Tetragonal Co2Pt4AuPd from first principles

This crystal was modelled from Co2Pt4AuCu (P4mm; itself a constructed crystal) by replacing Cu by Pd.

The geometry is from PBEsol (our DFT code, 420 eV cutoff) under symmetry constraints. Single-point runs followed with the hybrid HSE06 (our DFT code) and MS1 (VASP). Values from the machine-learned potential PET-OMat-S follow a separate relaxation.

Computing times, on virtual CPUs of a shared AMD EPYC server
Method | k-points | One run
PBEsol (our DFT code) | 15×15×3 | 2.2 min on 1 CPU
MS1 (VASP) | 15×15×3 | not given
r2SCAN (VASP) | 15×15×3 | not given
HSE06 (our DFT code) | 12×12×3 | 3.9 min on 16 CPUs
HSE12 (our DFT code) | 12×12×3 | 97 s on 16 CPUs
PET-OMat-S | n/a | 1.2 s on 1 CPU
PBEsol+DMFT (w2dynamics) | 14×14×2 | not given
One run is the wall time to compute the 8-atom cell from scratch, at fixed geometry with those k-points, plus any analysis of its bands, orbitals and charges, which differs between methods. DMFT's k-points and times are for primitive cells, which can have fewer atoms, and one run covers its bands and all the iterations of its loop.

HSE06 tends to make a metal's bands too wide and its moments too large, so a GGA is often nearer to measurement. MS1 is a meta-GGA “made simple”, with one fitted parameter. The density of states is a broadened average over interpolated bands, and can be 20% or more from the value at the Fermi level itself. Bulk Co2Pt4AuPd was computed with parallel spins. At its relaxed geometry under PBEsol, the lower of two antiparallel starts ends within 15 meV per magnetic atom, so the true order is left open.

data_Co2Pt4AuPd
_symmetry_space_group_name_H-M 'P4mm'
_symmetry_Int_Tables_number 99
_cell_length_a 2.716
_cell_length_b 2.716
_cell_length_c 15.377
_cell_angle_alpha 90
_cell_angle_beta 90
_cell_angle_gamma 90
loop_
_atom_site_label
_atom_site_fract_x
_atom_site_fract_y
_atom_site_fract_z
Co1 0 0 0.0063
Co2 0 0 0.2412
Pd1 0 0 0.7621
Pt1 0.5 0.5 0.1238
Pt2 0.5 0.5 0.3529
Pt3 0.5 0.5 0.6324
Pt4 0.5 0.5 0.8939
Au1 0 0 0.4936

Formation energy (eV/atom): PBEsol gives −0.032, PET-OMat-S gives −0.055
Spin moment per atom (μB): PBEsol gives 0.65, HSE06 gives 0.71, MS1 gives 0.68
Volume per atom (Å³): PBEsol gives 14.18, PET-OMat-S gives 14.78
Bulk modulus (GPa): PET-OMat-S gives 188
Density of states at E_F (states/eV per atom): PBEsol gives 1.11, HSE06 gives 0.44, MS1 gives 0.97

It has no band gap in PBEsol, and the states at the Fermi level are mainly Pt d and Co d. It has none in HSE06 or HSE12 either. Dynamical mean-field theory (PBEsol+DMFT in w2dynamics; U = 7.3 eV and J = 0.88 eV on Co d; U = 5.1 eV and J = 0.7 eV on Pd d) describes the paramagnet at 600 K. Such results depend on U and J. The paramagnet is a metal whose quasiparticles are damped, so its mass enhancement is rough. It has a mass enhancement of 2.6 and unscreened d moments of up to 1.5 μB.

At 0 K, PET-OMat-S finds a vibration that is very soft or unstable.